Relaxed point defects in Mn2GeCo3 (P63/mmc)

Each is one defect in a periodic cell, named by the atoms that it adds and removes. Nearby atoms may have rearranged, and its site needn't be the most stable one. Unless it was free, the lattice is the bulk crystal's, which may come from another functional.

One interstitial H atom (Co18Ge6HMn12, net moment 77 μB), relaxed in r2SCAN with the lattice free:
37
Lattice="0 0 7.8087 7.1647 4.1365 0 -7.1695 4.1448 0" pbc="T T T"
Mn 0.037 2.781 0.467
Mn 4.769 2.754 0.521
Mn 2.38 6.893 0.521
H -0.916 2.231 1.931
Co -2.483 2.72 1.931
Co 2.381 2.693 1.931
Co -5.911 4.844 1.931
Co 3.619 4.849 1.931
Co 5.889 4.766 1.931
Co -3.637 4.86 1.931
Co -1.155 4.88 1.931
Co 1.133 4.855 1.931
Co -0.005 6.841 1.931
Mn 4.769 2.754 3.341
Mn 2.38 6.893 3.341
Mn 0.037 2.781 3.395
Ge 0.002 0.002 3.888
Ge -2.387 4.14 3.888
Ge 2.378 4.132 3.883
Mn -4.785 5.519 4.429
Mn -0.008 5.517 4.429
Mn 4.757 5.506 4.442
Co -0.004 1.434 5.835
Co -3.643 3.424 5.835
Co -1.15 3.419 5.835
Co 1.139 3.417 5.835
Co 3.626 3.417 5.835
Co -2.405 5.578 5.835
Co 2.383 5.571 5.835
Co 1.233 7.549 5.835
Co -1.251 7.554 5.835
Mn -4.785 5.519 7.241
Mn -0.008 5.517 7.241
Mn 4.757 5.506 7.229
Ge 0.002 0.002 7.783
Ge -2.387 4.14 7.783
Ge 2.378 4.132 7.787
